Relaxed structures: Fm-3m Al(100) on Fm-3m LiF(100)

1 cell of Al(100) on 1 of LiF(100), with [01-1] along [011]; the film is strained by −0.3% and −0.3% in the plane and +0.5% along its normal. The learned potential PET-MAD placed the film on the substrate, for up to three pairs of terminations. DFT then relaxed up to 6 Å on each side of the interface, with the rest of the substrate held and the rest of the film rigid, and the same atoms of each slab alone.

The interface (Al6F9Li9), relaxed in r2SCAN+rVV10:
24
Lattice="2.8046 0 0 0 2.8046 0 0 0 43.2" pbc="T T F"
F 1.407 1.402 7.159
Li 0.002 2.803 7.241
Li 1.407 1.404 9.175
F 0.003 2.804 9.185
Li 0 0 11.175
F 1.402 1.402 11.175
F 0 0 13.158
Li 1.402 1.402 13.158
Li 0 0 15.141
F 1.402 1.402 15.141
F 0 0 17.124
Li 1.402 1.402 17.124
Li 2.804 0 19.107
F 1.403 1.403 19.11
F 0.001 0.002 21.101
Li 1.403 1.405 21.103
Li 0.001 0.003 23.089
F 1.403 1.405 23.112
Al 1.408 1.42 26.205
Al 0.006 0.019 28.158
Al 1.409 1.421 30.078
Al 0.007 0.02 32.112
Al 1.407 1.421 34.13
Al 0.005 0.017 36.164

The strained slab of Fm-3m Al(100) alone (Al6), relaxed in r2SCAN+rVV10:
6
Lattice="2.8046 0 0 0 2.8046 0 0 0 24" pbc="T T F"
Al 1.414 1.426 7.123
Al 0.012 0.024 9.073
Al 1.415 1.427 10.984
Al 0.012 0.025 13.012
Al 1.412 1.426 15.031
Al 0.01 0.022 17.065
